Relaxed structures: Fdd2 Y3Ge5(010) on R-3m Bi2Te2Se(0001)

2 cells of Y3Ge5(010) on 5 of Bi2Te2Se(0001), with [101] along [10-10]; the film is strained by +4.6% and −2.4% in the plane and −0.6% along its normal. The learned potential PET-MAD placed the film on the substrate, for up to three pairs of terminations. DFT then relaxed up to 6 Å on each side of the interface, with the rest of the substrate held and the rest of the film rigid, and the same atoms of each slab alone.

The interface (30 Bi, 30 Ge, 15 Se, 30 Te and 18 Y atoms), relaxed in r2SCAN+rVV10:
123
Lattice="0 7.4588 0 -10.7658 -3.7294 0 0 0 56" pbc="T T F"
Te -10.757 -3.725 7.175
Te -8.604 0.005 7.175
Te -4.298 0.005 7.175
Te -6.451 3.734 7.175
Te -2.145 3.734 7.175
Bi -8.606 -2.481 8.93
Bi -10.759 1.248 8.93
Bi -6.453 1.248 8.93
Bi -2.147 1.248 8.93
Bi -4.3 4.977 8.93
Se -10.761 -1.24 10.781
Se -6.455 -1.24 10.781
Se -8.608 2.49 10.781
Se -4.302 2.49 10.781
Se -2.148 6.219 10.781
Bi -8.613 0 12.617
Bi -4.306 0 12.617
Bi 0 0 12.617
Bi -6.46 3.729 12.617
Bi -2.153 3.729 12.617
Te -8.613 -2.486 14.376
Te -6.46 1.243 14.376
Te -2.153 1.243 14.376
Te -4.306 4.973 14.376
Te 0 4.973 14.376
Te -6.46 -1.243 17.48
Te -8.613 2.486 17.48
Te -4.306 2.486 17.48
Te 0 2.486 17.48
Te -2.153 6.216 17.48
Bi -8.613 0 19.239
Bi -4.306 0 19.239
Bi 0 0 19.239
Bi -6.46 3.729 19.239
Bi -2.153 3.729 19.239
Se -8.613 -2.486 21.086
Se -6.46 1.243 21.086
Se -2.153 1.243 21.086
Se -4.306 4.973 21.086
Se 0 4.973 21.086
Bi -6.46 -1.243 22.932
Bi -8.613 2.486 22.932
Bi -4.306 2.486 22.932
Bi 0 2.486 22.932
Bi -2.153 6.216 22.932
Te -8.613 0 24.691
Te -4.306 0 24.691
Te 0 0 24.691
Te -6.46 3.729 24.691
Te -2.153 3.729 24.691
Te -8.613 -2.486 27.795
Te -6.46 1.243 27.795
Te -2.153 1.243 27.795
Te -4.306 4.973 27.795
Te 0 4.972 27.795
Bi -6.46 -1.243 29.554
Bi -8.613 2.486 29.554
Bi -4.306 2.486 29.554
Bi 0 2.486 29.554
Bi -2.153 6.216 29.554
Se -8.638 -0.055 31.39
Se -2.17 3.763 31.396
Se -10.722 -3.713 31.529
Se -4.29 0.051 31.471
Se -6.479 3.719 31.485
Bi -6.373 1.235 33.153
Bi -0.05 4.949 33.166
Bi -4.361 4.958 33.178
Bi -1.998 1.293 33.287
Bi -8.646 -2.394 33.385
Te -8.685 2.469 35.014
Te -4.323 2.5 34.98
Te -2.152 6.242 34.954
Te -6.338 -1.201 35.185
Te -10.76 -1.209 35.251
Y -5.483 4.086 37.424
Ge -2.509 4.174 37.388
Y -0.146 5.878 37.404
Ge -7.68 2.288 37.587
Ge -2.592 -0.007 38.344
Ge -7.995 -1.887 38.388
Y -5.683 0.351 38.624
Y -0.369 2.294 38.61
Ge -8.798 0.461 38.685
Ge -3.402 2.347 38.758
Ge -6.074 5.17 40.122
Ge -0.691 7.022 40.092
Y -8.481 3.264 40.204
Y -3.071 5.123 40.177
Ge -5.449 2.648 40.514
Ge -0.088 4.512 40.539
Ge -10.726 -2.206 41.498
Ge -5.351 -0.302 41.506
Y -8.306 -0.568 41.561
Y -2.91 1.286 41.576
Ge -7.572 2.059 42.73
Ge -2.189 3.924 42.73
Y -5.661 4.239 43.013
Y -0.279 6.104 43.013
Ge -8.843 4.288 43.063
Ge -3.46 6.152 43.063
Ge -8.819 0.544 44.381
Y -5.645 0.491 44.4
Ge -3.436 2.409 44.381
Y -0.262 2.356 44.4
Ge -7.559 -1.673 44.735
Ge -2.176 0.192 44.735
Ge -10.764 1.449 45.828
Y -8.363 3.175 45.839
Ge -5.381 3.314 45.828
Y -2.981 5.04 45.839
Ge -5.415 -0.884 47.025
Ge -0.032 0.981 47.025
Y -8.466 -0.478 47.283
Y -3.083 1.387 47.283
Ge -6.07 1.488 47.482
Ge -0.687 3.353 47.482
Y -5.711 4.179 48.593
Y -0.328 6.043 48.593
Ge -8.754 4.413 48.718
Ge -3.371 6.278 48.718
Ge -8.117 2.071 48.873
Ge -2.734 3.936 48.873

The strained slab of Fdd2 Y3Ge5(010) alone (30 Ge and 18 Y atoms), relaxed in r2SCAN+rVV10:
48
Lattice="0 7.4588 0 -10.7658 -3.7294 0 0 0 25.6" pbc="T T F"
Ge -7.948 2.335 6.983
Ge -2.565 4.199 6.983
Y -5.554 3.991 7.247
Y -0.171 5.855 7.247
Ge -7.982 -1.877 8.057
Ge -2.599 -0.013 8.057
Ge -8.789 0.502 8.386
Y -5.778 0.461 8.42
Y -0.395 2.325 8.42
Ge -3.406 2.366 8.386
Y -8.442 3.225 9.886
Y -3.06 5.09 9.886
Ge -6.08 5.166 9.85
Ge -0.697 7.031 9.85
Ge -5.447 2.674 10.279
Ge -0.064 4.539 10.279
Ge -10.707 -2.206 11.239
Ge -5.324 -0.341 11.239
Y -8.287 -0.569 11.288
Y -2.905 1.296 11.288
Ge -7.556 2.067 12.463
Ge -2.173 3.932 12.463
Y -5.646 4.247 12.746
Y -0.263 6.111 12.746
Ge -8.827 4.295 12.796
Ge -3.444 6.16 12.796
Y -5.629 0.499 14.133
Ge -8.803 0.552 14.114
Ge -3.421 2.416 14.114
Y -0.246 2.363 14.133
Ge -7.544 -1.666 14.468
Ge -2.161 0.199 14.468
Ge -10.748 1.456 15.562
Y -8.348 3.182 15.572
Ge -5.365 3.321 15.562
Y -2.965 5.047 15.572
Ge -5.399 -0.876 16.758
Ge -0.016 0.988 16.758
Y -8.45 -0.47 17.016
Y -3.068 1.394 17.016
Ge -6.054 1.496 17.215
Ge -0.671 3.36 17.215
Y -5.695 4.186 18.326
Y -0.312 6.051 18.326
Ge -8.738 4.421 18.451
Ge -3.355 6.286 18.451
Ge -8.101 2.079 18.606
Ge -2.718 3.944 18.606

The interface (30 Bi, 30 Ge, 15 Se, 30 Te and 18 Y atoms), relaxed in r2SCAN+rVV10:
123
Lattice="0 7.4588 0 -10.7658 -3.7294 0 0 0 56" pbc="T T F"
Te -10.757 -3.725 6.972
Te -8.604 0.005 6.972
Te -4.298 0.005 6.972
Te -6.451 3.734 6.972
Te -2.145 3.734 6.972
Bi -8.606 -2.481 8.727
Bi -10.759 1.248 8.727
Bi -6.453 1.248 8.727
Bi -2.147 1.248 8.727
Bi -4.3 4.977 8.727
Se -10.761 -1.24 10.578
Se -6.455 -1.24 10.578
Se -8.608 2.49 10.578
Se -4.302 2.49 10.578
Se -2.148 6.219 10.578
Bi -8.613 0 12.414
Bi -4.306 0 12.414
Bi 0 0 12.414
Bi -6.46 3.729 12.414
Bi -2.153 3.729 12.414
Te -8.613 -2.486 14.173
Te -6.46 1.243 14.173
Te -2.153 1.243 14.173
Te -4.306 4.973 14.173
Te 0 4.973 14.173
Te -6.46 -1.243 17.277
Te -8.613 2.486 17.277
Te -4.306 2.486 17.277
Te 0 2.486 17.277
Te -2.153 6.216 17.277
Bi -8.613 0 19.036
Bi -4.306 0 19.036
Bi 0 0 19.036
Bi -6.46 3.729 19.036
Bi -2.153 3.729 19.036
Se -8.613 -2.486 20.883
Se -6.46 1.243 20.883
Se -2.153 1.243 20.883
Se -4.306 4.973 20.883
Se 0 4.973 20.883
Bi -6.46 -1.243 22.729
Bi -8.613 2.486 22.729
Bi -4.306 2.486 22.729
Bi 0 2.486 22.729
Bi -2.153 6.216 22.729
Te -8.613 0 24.488
Te -4.306 0 24.488
Te 0 0 24.488
Te -6.46 3.729 24.488
Te -2.153 3.729 24.488
Te -8.613 -2.486 27.592
Te -6.46 1.243 27.592
Te -2.153 1.243 27.592
Te -4.306 4.973 27.592
Te 0 4.972 27.592
Bi -6.46 -1.243 29.351
Bi -8.613 2.486 29.351
Bi -4.306 2.486 29.351
Bi 0 2.486 29.351
Bi -2.153 6.216 29.351
Se -8.698 -0.003 31.143
Se -4.236 -0.03 31.155
Se -6.476 3.796 31.21
Se -2.093 3.684 31.302
Se -0.015 7.447 31.257
Bi -6.479 1.211 32.896
Bi -2.084 1.202 33.046
Bi -8.525 -2.456 33.067
Bi -0.024 4.925 33.06
Bi -4.343 5.001 33.098
Te -4.439 2.438 34.699
Te -6.441 -1.193 34.841
Te -8.457 2.504 34.784
Te -0.031 2.47 34.9
Te -2.133 6.143 34.923
Ge -8.773 0.427 37.533
Y -6.35 2.526 37.495
Y -0.99 4.359 37.542
Ge -3.321 2.292 37.569
Ge -9.577 2.766 37.693
Ge -4.114 4.614 37.678
Ge -6.696 -0.184 38.795
Ge -1.314 1.664 38.898
Y -3.728 -0.265 39.048
Y -9.122 -2.115 39.059
Ge -6.156 4.83 39.351
Ge -0.782 6.67 39.414
Ge -6.012 1.656 40.424
Y -8.998 1.548 40.485
Y -3.62 3.423 40.499
Ge -0.632 3.533 40.462
Ge -8.268 4.168 41.639
Ge -2.9 6.045 41.66
Ge -9.492 -1.065 41.929
Y -6.346 -1.129 41.912
Y -0.962 0.737 41.938
Ge -4.122 0.804 41.929
Y -6.348 2.613 43.337
Ge -9.53 2.662 43.291
Ge -4.147 4.527 43.291
Y -0.965 4.477 43.337
Ge -8.263 0.433 43.621
Ge -2.88 2.298 43.621
Y -9.01 -2.169 44.783
Ge -6.068 -1.903 44.815
Y -3.627 -0.305 44.783
Ge -0.685 -0.039 44.815
Ge -6.122 1.144 45.873
Ge -0.739 3.009 45.873
Y -9.178 1.624 46.157
Y -3.795 3.488 46.157
Ge -6.849 3.606 46.229
Ge -1.466 5.47 46.229
Y -6.478 -1.16 47.642
Ge -9.489 -1.081 47.627
Y -1.095 0.705 47.642
Ge -4.106 0.784 47.627
Ge -8.738 3.981 48.044
Ge -3.355 5.846 48.044
Y -6.302 2.353 48.814
Y -0.919 4.218 48.814
Ge -8.725 0.753 49.091
Ge -3.342 2.618 49.091

The strained slab of Fdd2 Y3Ge5(010) alone (30 Ge and 18 Y atoms), relaxed in r2SCAN+rVV10:
48
Lattice="0 7.4588 0 -10.7658 -3.7294 0 0 0 25.6" pbc="T T F"
Ge -8.774 0.443 6.97
Ge -3.391 2.307 6.97
Ge -9.441 2.772 7.144
Ge -4.058 4.637 7.143
Y -6.361 2.549 7.226
Y -0.978 4.413 7.226
Ge -6.763 -0.173 8.358
Ge -1.38 1.692 8.358
Y -9.127 -2.118 8.562
Y -3.745 -0.253 8.562
Ge -6.114 4.916 8.861
Ge -0.731 6.781 8.861
Y -9.022 1.55 9.99
Ge -6.016 1.643 9.987
Y -3.64 3.415 9.989
Ge -0.634 3.507 9.987
Ge -8.247 4.164 11.143
Ge -2.864 6.028 11.143
Ge -9.489 -1.075 11.454
Y -6.34 -1.126 11.452
Y -0.958 0.738 11.452
Ge -4.106 0.79 11.454
Ge -9.523 2.662 12.808
Ge -4.14 4.527 12.808
Y -6.34 2.612 12.853
Y -0.958 4.477 12.853
Ge -8.255 0.433 13.137
Ge -2.873 2.297 13.137
Y -9.002 -2.17 14.3
Ge -6.06 -1.904 14.331
Y -3.619 -0.305 14.3
Ge -0.677 -0.039 14.331
Ge -6.114 1.144 15.39
Ge -0.731 3.008 15.39
Y -9.171 1.623 15.674
Y -3.788 3.488 15.674
Ge -6.841 3.605 15.745
Ge -1.458 5.47 15.745
Ge -9.481 -1.081 17.143
Ge -4.098 0.784 17.143
Y -6.47 -1.16 17.158
Y -1.087 0.705 17.158
Ge -8.73 3.981 17.56
Ge -3.347 5.846 17.56
Y -6.294 2.353 18.33
Y -0.911 4.217 18.33
Ge -8.718 0.753 18.607
Ge -3.335 2.618 18.607
